Relaxed structures from a DFT study of HfCp2Cl2 adsorbed on amorphous SiO2 with 4.1 Si-CH3 per nm²

They can include metastable forms and reference structures, such as a clean host or a free molecule. Learned potentials proposed many of the starting structures, and made any amorphous part.

A slab (C16Cl2H34HfO54Si29), relaxed in r2SCAN+rVV10 with the first 34 atoms held:
136
Lattice="12.0481 0 0 -0.1842 12.0409 0 0 0 32" pbc="T T F"
H 6.495 8.504 5
H 1.397 2.37 5.221
H 5.891 4.253 5.189
H 11.44 11.547 5.236
O 0.269 11.591 5.618
O 0.771 2.226 5.933
O 8.161 3.645 6.092
H 10.633 4.226 6.212
Si 6.606 3.958 6.436
Si 6.571 8.685 6.449
Si 0.771 0.764 6.654
O 7.192 10.182 6.744
H 2.94 4.14 6.884
Si 9.444 3.98 7.027
O 5.941 2.668 7.147
O 7.549 7.546 7.092
O 5.076 8.57 7.086
O 2.237 0.405 7.21
O 6.488 5.182 7.481
O 9.145 0.083 7.704
O 11.695 0.874 7.784
O 9.067 5.368 7.81
O 3.884 10.753 7.875
O 9.703 2.679 7.951
Si 7.654 6.183 7.968
Si 7.948 10.878 8
Si 3.326 0.06 8.346
Si 10.2 1.178 8.301
Si 4.285 9.267 8.312
O 8.806 9.659 8.647
O 2.967 8.441 8.835
O 6.863 11.426 9.101
O 5.329 9.28 9.562
O 2.308 11.819 9.685
Si 2.993 4.305 8.335
O 2.983 5.9 8.476
O 4.468 1.165 8.659
Si 5.355 2.519 8.666
O 4.363 3.745 8.984
O 1.774 3.631 9.171
O 7.336 6.451 9.53
Si 2.847 7.029 9.592
O 6.511 2.626 9.812
O 10.331 1.087 9.902
Si 9.223 9.488 10.204
O 1.42 6.818 10.339
O 10.702 10.05 10.445
O 11.707 3.27 10.588
O 4.148 7.024 10.576
Si 1.277 3.341 10.688
O 9.046 7.976 10.716
Si 7.102 11.455 10.711
O 9.014 3.142 10.82
Si 10.435 2.333 10.937
Si 4.985 8.39 10.91
Si 7.566 2.411 11.027
Si 7.71 7.086 10.966
Si 2.022 0.324 11.127
O 7.914 0.842 11.067
O 8.204 10.359 11.092
O 1.976 1.958 11.213
O 0.336 11.863 11.357
O 6.424 7.955 11.511
O 1.655 4.597 11.682
O 5.879 11.209 11.739
Si 1.172 6.158 11.807
O 3.967 9.241 11.839
Si 11.452 10.619 11.756
O 8.072 6 12.084
O 0.335 9.372 12.202
O 2.791 11.665 12.243
O 10.725 1.774 12.412
O 7.045 2.733 12.534
O 11.727 6.211 12.453
O 1.96 7.208 12.792
Si 3.388 10.308 12.91
O 10.412 11.203 12.872
H 10.393 4.314 13.196
H 8.905 3.46 13.309
Si 1.167 8.551 13.32
Si 6.002 11.188 13.401
Si 10.302 0.662 13.514
Si 8.573 5.856 13.64
H 7.1 9.069 13.68
H 8.316 10.334 13.707
O 8.737 0.973 13.843
C 9.47 4.249 13.772
O 6.187 0.677 13.9
Si 7.33 1.816 13.894
O 2.279 9.582 13.859
O 4.564 10.657 13.935
Si 11.333 6.651 14.016
O 9.743 6.965 14.011
C 7.313 10.078 14.037
O 0.078 8.045 14.398
H 6.29 5.485 14.468
H 6.776 7.17 14.649
C 7.12 6.138 14.744
H 0.325 0.753 14.824
H 9.722 3.968 14.793
H -0.047 4.395 14.856
C 11.306 0.835 15.04
H 7.276 10.085 15.128
C -0.083 5.413 15.24
H 6.082 3.194 15.446
H 11.133 1.799 15.523
C 7.08 2.749 15.455
H 0.931 5.705 15.521
H 2.225 11.236 15.543
H 4.479 0.88 15.615
H 7.8 3.53 15.674
H 4.288 8.982 15.662
H 11.049 0.053 15.758
H 7.361 5.966 15.795
H 11.365 5.412 16.153
H 7.102 2.013 16.263
C 3.752 0.743 16.401
C 2.485 11.883 16.365
C 4.043 8.875 16.707
H 1.836 9.141 16.724
C 2.751 8.974 17.271
Cl 6.288 11.464 17.349
C 1.81 11.957 17.616
C 3.758 1.369 17.671
H 6.027 8.535 17.661
C 4.959 8.633 17.765
H 0.936 11.393 17.903
H 4.495 2.072 18.029
Hf 4.037 10.965 18.064
C 2.66 0.875 18.409
C 2.873 8.847 18.674
C 4.241 8.615 18.972
H 2.413 1.137 19.424
H 2.072 8.907 19.394
H 4.66 8.504 19.959
Cl 4.339 11.409 20.399

A slab (C16Cl2H34HfO54Si29), relaxed in r2SCAN+rVV10 with the first 34 atoms held:
136
Lattice="12.0481 0 0 -0.1842 12.0409 0 0 0 32" pbc="T T F"
H 6.495 8.504 5
H 1.397 2.37 5.221
H 5.891 4.253 5.189
H 11.44 11.547 5.236
O 0.269 11.591 5.618
O 0.771 2.226 5.933
O 8.161 3.645 6.092
H 10.633 4.226 6.212
Si 6.606 3.958 6.436
Si 6.571 8.685 6.449
Si 0.771 0.764 6.654
O 7.192 10.182 6.744
H 2.94 4.14 6.884
Si 9.444 3.98 7.027
O 5.941 2.668 7.147
O 7.549 7.546 7.092
O 5.076 8.57 7.086
O 2.237 0.405 7.21
O 6.488 5.182 7.481
O 9.145 0.083 7.704
O 11.695 0.874 7.784
O 9.067 5.368 7.81
O 3.884 10.753 7.875
O 9.703 2.679 7.951
Si 7.654 6.183 7.968
Si 7.948 10.878 8
Si 3.326 0.06 8.346
Si 10.2 1.178 8.301
Si 4.285 9.267 8.312
O 8.806 9.659 8.647
O 2.967 8.441 8.835
O 6.863 11.426 9.101
O 5.329 9.28 9.562
O 2.308 11.819 9.685
Si 2.993 4.305 8.335
O 2.982 5.899 8.476
O 4.468 1.165 8.659
Si 5.355 2.52 8.665
O 4.363 3.745 8.984
O 1.775 3.63 9.171
O 7.337 6.452 9.53
Si 2.848 7.029 9.592
O 6.512 2.628 9.811
O 10.332 1.087 9.902
Si 9.224 9.488 10.204
O 1.421 6.818 10.341
O 10.704 10.05 10.445
O 11.708 3.269 10.588
O 4.15 7.023 10.575
Si 1.278 3.34 10.689
O 9.046 7.977 10.716
Si 7.102 11.455 10.711
O 9.014 3.142 10.821
Si 10.436 2.333 10.937
Si 4.985 8.39 10.91
Si 7.566 2.412 11.026
Si 7.711 7.086 10.967
Si 2.024 0.323 11.129
O 7.912 0.843 11.066
O 8.207 10.361 11.092
O 1.977 1.957 11.214
O 0.338 11.861 11.359
O 6.425 7.955 11.511
O 1.657 4.596 11.682
O 5.88 11.207 11.738
Si 1.174 6.157 11.809
O 3.967 9.24 11.839
Si 11.454 10.618 11.756
O 8.073 5.999 12.084
O 0.335 9.369 12.202
O 2.795 11.665 12.245
O 10.727 1.772 12.411
O 7.045 2.735 12.533
O 11.729 6.21 12.454
O 1.962 7.207 12.794
Si 3.39 10.306 12.912
O 10.414 11.202 12.873
H 10.396 4.311 13.194
H 8.909 3.455 13.311
Si 1.168 8.55 13.321
Si 6.003 11.186 13.401
Si 10.3 0.66 13.512
Si 8.575 5.852 13.64
H 7.105 9.071 13.682
H 8.319 10.337 13.699
O 8.733 0.968 13.835
C 9.473 4.246 13.771
O 6.183 0.678 13.895
Si 7.328 1.813 13.89
O 2.278 9.582 13.86
O 4.567 10.651 13.938
Si 11.335 6.65 14.017
O 9.744 6.962 14.012
C 7.318 10.082 14.035
O 0.079 8.045 14.399
H 6.295 5.475 14.471
H 6.776 7.162 14.649
C 7.122 6.131 14.745
H 0.317 0.76 14.83
H 9.726 3.967 14.792
H -0.047 4.394 14.857
C 11.297 0.84 15.042
H 7.287 10.09 15.126
C -0.082 5.412 15.241
H 11.119 1.805 15.52
C 7.085 2.742 15.455
H 6.086 3.183 15.457
H 0.932 5.703 15.521
H 2.211 11.294 15.509
H 4.491 0.902 15.58
H 7.804 3.525 15.67
H 4.301 8.964 15.731
H 11.04 0.059 15.761
H 7.366 5.961 15.796
H 11.367 5.412 16.154
H 7.117 2.004 16.261
C 2.473 11.947 16.326
C 3.755 0.789 16.361
H 1.804 9.221 16.658
C 4 8.895 16.765
C 2.684 9.048 17.256
Cl 6.249 11.443 17.326
C 1.969 0.011 17.568
C 3.759 1.432 17.622
H 5.922 8.532 17.831
C 4.853 8.662 17.876
H 0.898 11.506 17.853
H 4.505 2.126 17.979
Hf 3.987 11.025 18.057
C 2.644 0.969 18.355
C 2.731 8.962 18.668
C 4.074 8.7 19.044
H 1.894 9.064 19.343
H 2.39 1.25 19.364
H 4.437 8.608 20.054
Cl 4.306 11.523 20.379

A slab (C16Cl2H34HfO54Si29), relaxed in r2SCAN+rVV10 with the first 34 atoms held:
136
Lattice="12.0481 0 0 -0.1842 12.0409 0 0 0 32" pbc="T T F"
H 6.495 8.504 5
H 1.397 2.37 5.221
H 5.891 4.253 5.189
H 11.44 11.547 5.236
O 0.269 11.591 5.618
O 0.771 2.226 5.933
O 8.161 3.645 6.092
H 10.633 4.226 6.212
Si 6.606 3.958 6.436
Si 6.571 8.685 6.449
Si 0.771 0.764 6.654
O 7.192 10.182 6.744
H 2.94 4.14 6.884
Si 9.444 3.98 7.027
O 5.941 2.668 7.147
O 7.549 7.546 7.092
O 5.076 8.57 7.086
O 2.237 0.405 7.21
O 6.488 5.182 7.481
O 9.145 0.083 7.704
O 11.695 0.874 7.784
O 9.067 5.368 7.81
O 3.884 10.753 7.875
O 9.703 2.679 7.951
Si 7.654 6.183 7.968
Si 7.948 10.878 8
Si 3.326 0.06 8.346
Si 10.2 1.178 8.301
Si 4.285 9.267 8.312
O 8.806 9.659 8.647
O 2.967 8.441 8.835
O 6.863 11.426 9.101
O 5.329 9.28 9.562
O 2.308 11.819 9.685
Si 2.993 4.305 8.335
O 2.982 5.9 8.476
O 4.468 1.166 8.659
Si 5.354 2.52 8.665
O 4.362 3.745 8.984
O 1.774 3.631 9.171
O 7.336 6.452 9.53
Si 2.847 7.03 9.592
O 6.512 2.627 9.811
O 10.331 1.087 9.902
Si 9.224 9.488 10.204
O 1.421 6.818 10.34
O 10.703 10.051 10.444
O 11.707 3.269 10.588
O 4.149 7.023 10.575
Si 1.277 3.341 10.688
O 9.046 7.977 10.716
Si 7.102 11.455 10.711
O 9.013 3.142 10.82
Si 10.435 2.333 10.936
Si 4.985 8.39 10.91
Si 7.566 2.411 11.026
Si 7.71 7.087 10.966
Si 2.024 0.324 11.128
O 7.911 0.842 11.067
O 8.206 10.361 11.092
O 1.977 1.958 11.213
O 0.337 11.864 11.358
O 6.424 7.955 11.511
O 1.654 4.597 11.682
O 5.879 11.204 11.737
Si 1.172 6.158 11.809
O 3.964 9.24 11.837
Si 11.453 10.62 11.755
O 8.072 5.999 12.082
O 0.335 9.373 12.201
O 2.794 11.666 12.245
O 10.724 1.775 12.412
O 7.044 2.735 12.533
O 11.727 6.211 12.454
O 1.959 7.208 12.794
Si 3.389 10.307 12.91
O 10.412 11.204 12.871
H 10.393 4.314 13.2
H 8.905 3.459 13.311
Si 1.166 8.552 13.32
Si 6.004 11.183 13.399
Si 10.3 0.662 13.512
Si 8.572 5.856 13.639
H 7.113 9.071 13.671
H 8.321 10.342 13.705
O 8.735 0.973 13.841
C 9.468 4.249 13.774
O 6.186 0.675 13.893
Si 7.327 1.814 13.891
O 2.277 9.583 13.859
O 4.567 10.649 13.935
Si 11.331 6.653 14.016
O 9.741 6.966 14.01
C 7.32 10.079 14.032
O 0.076 8.048 14.397
H 6.29 5.48 14.466
H 6.768 7.168 14.635
C 7.116 6.139 14.739
H 0.322 0.764 14.82
H 9.719 3.97 14.796
H -0.053 4.398 14.865
C 11.303 0.837 15.039
H 7.282 10.081 15.124
C 11.964 5.418 15.243
H 6.075 3.186 15.444
H 4.465 0.869 15.539
H 11.124 1.797 15.526
C 7.074 2.745 15.452
H 0.933 5.708 15.517
H 2.175 11.271 15.509
H 7.791 3.529 15.672
H 4.193 8.975 15.71
H 11.054 0.049 15.753
H 7.355 5.976 15.792
H 11.369 5.426 16.159
C 3.732 0.773 16.325
H 7.098 2.009 16.261
C 2.445 11.937 16.313
H 1.734 9.22 16.74
C 3.936 8.906 16.755
C 2.64 9.052 17.302
Cl 6.232 11.459 17.329
C 1.951 0.026 17.557
C 3.747 1.44 17.574
H 5.902 8.552 17.741
C 4.835 8.676 17.83
H 4.498 2.137 17.912
H 0.879 11.531 17.858
Hf 3.966 11.036 18.047
C 2.635 0.995 18.322
C 2.745 8.966 18.709
C 4.105 8.712 19.029
H 2.39 1.295 19.327
H 1.938 9.064 19.419
H 4.51 8.622 20.023
Cl 4.266 11.543 20.369

A slab (C16Cl2H34HfO54Si29), relaxed in r2SCAN+rVV10 with the first 34 atoms held:
136
Lattice="12.0481 0 0 -0.1842 12.0409 0 0 0 32" pbc="T T F"
H 6.495 8.504 5
H 1.397 2.37 5.221
H 5.891 4.253 5.189
H 11.44 11.547 5.236
O 0.269 11.591 5.618
O 0.771 2.226 5.933
O 8.161 3.645 6.092
H 10.633 4.226 6.212
Si 6.606 3.958 6.436
Si 6.571 8.685 6.449
Si 0.771 0.764 6.654
O 7.192 10.182 6.744
H 2.94 4.14 6.884
Si 9.444 3.98 7.027
O 5.941 2.668 7.147
O 7.549 7.546 7.092
O 5.076 8.57 7.086
O 2.237 0.405 7.21
O 6.488 5.182 7.481
O 9.145 0.083 7.704
O 11.695 0.874 7.784
O 9.067 5.368 7.81
O 3.884 10.753 7.875
O 9.703 2.679 7.951
Si 7.654 6.183 7.968
Si 7.948 10.878 8
Si 3.326 0.06 8.346
Si 10.2 1.178 8.301
Si 4.285 9.267 8.312
O 8.806 9.659 8.647
O 2.967 8.441 8.835
O 6.863 11.426 9.101
O 5.329 9.28 9.562
O 2.308 11.819 9.685
Si 2.993 4.305 8.335
O 2.983 5.899 8.477
O 4.468 1.165 8.659
Si 5.355 2.519 8.666
O 4.363 3.745 8.984
O 1.775 3.631 9.171
O 7.336 6.452 9.53
Si 2.848 7.03 9.593
O 6.512 2.626 9.812
O 10.332 1.087 9.902
Si 9.225 9.487 10.204
O 1.421 6.819 10.341
O 10.704 10.049 10.445
O 11.707 3.27 10.588
O 4.149 7.024 10.577
Si 1.278 3.342 10.689
O 9.046 7.976 10.716
Si 7.103 11.455 10.71
O 9.014 3.142 10.82
Si 10.436 2.333 10.937
Si 4.985 8.391 10.91
Si 7.567 2.41 11.027
Si 7.71 7.086 10.966
Si 2.023 0.324 11.128
O 7.913 0.841 11.067
O 8.207 10.36 11.092
O 1.977 1.958 11.213
O 0.337 11.863 11.358
O 6.425 7.956 11.511
O 1.655 4.598 11.683
O 5.88 11.207 11.737
Si 1.173 6.159 11.809
O 3.965 9.242 11.839
Si 11.453 10.619 11.756
O 8.072 6 12.084
O 0.337 9.373 12.203
O 2.793 11.667 12.245
O 10.726 1.774 12.411
O 7.046 2.733 12.534
O 11.727 6.212 12.453
O 1.96 7.209 12.795
Si 3.389 10.308 12.912
O 10.413 11.203 12.871
H 10.394 4.314 13.197
H 8.906 3.46 13.308
Si 1.167 8.552 13.323
Si 6.006 11.184 13.399
Si 10.304 0.661 13.514
Si 8.573 5.856 13.64
H 7.11 9.068 13.673
H 8.321 10.337 13.699
O 8.741 0.973 13.845
C 9.47 4.249 13.772
O 6.191 0.674 13.897
Si 7.332 1.814 13.893
O 2.279 9.584 13.862
O 4.568 10.653 13.935
Si 11.332 6.653 14.016
O 9.742 6.966 14.011
C 7.32 10.077 14.031
O 0.077 8.047 14.399
H 6.293 5.477 14.47
H 6.769 7.166 14.641
C 7.118 6.136 14.743
H 0.333 0.749 14.811
H 9.72 3.968 14.793
H -0.055 4.396 14.861
C 11.316 0.833 15.036
H 7.287 10.082 15.123
C -0.083 5.415 15.24
H 6.078 3.186 15.445
H 11.148 1.797 15.52
C 7.079 2.748 15.453
H 0.934 5.703 15.513
H 4.503 0.851 15.574
H 2.224 11.237 15.594
H 7.793 3.534 15.67
H 4.221 8.999 15.697
H 11.063 0.05 15.755
H 7.36 5.972 15.794
H 11.371 5.422 16.157
H 7.107 2.013 16.263
C 3.791 0.747 16.379
C 2.51 11.903 16.393
C 4.023 8.907 16.753
H 1.819 9.181 16.864
Cl 6.337 11.482 17.349
C 2.757 9.018 17.373
C 3.834 1.41 17.63
H 6.045 8.568 17.623
C 1.866 12.023 17.656
C 4.983 8.672 17.772
H 4.589 2.112 17.95
H 0.99 11.481 17.979
Hf 4.086 11.011 18.084
C 2.746 0.955 18.405
C 2.94 8.905 18.77
C 4.319 8.673 19.01
H 2.525 1.248 19.418
H 2.171 8.978 19.524
H 4.78 8.572 19.979
Cl 4.404 11.486 20.411

The free adsorbate (C10Cl2H10Hf), relaxed in r2SCAN+rVV10:
23
C10Cl2H10Hf
Hf 0.549 0.201 0.349
C -1.667 1.198 -0.171
C -1.011 2.161 0.624
C 0.105 2.64 -0.094
C 0.12 2 -1.356
C -0.965 1.103 -1.406
H -2.554 0.648 0.103
H -1.281 2.439 1.63
H 0.839 3.343 0.268
H 0.865 2.136 -2.122
H -1.222 0.464 -2.236
C -0.56 -1.911 1.088
C -0.817 -1.79 -0.293
C 0.416 -1.898 -0.98
C 1.427 -2.142 -0.017
C 0.831 -2.142 1.254
H -1.287 -1.837 1.883
H -1.781 -1.624 -0.746
H 0.562 -1.828 -2.048
H 2.48 -2.247 -0.222
H 1.342 -2.245 2.197
Cl 2.787 0.647 -0.384
Cl 0.82 0.683 2.678
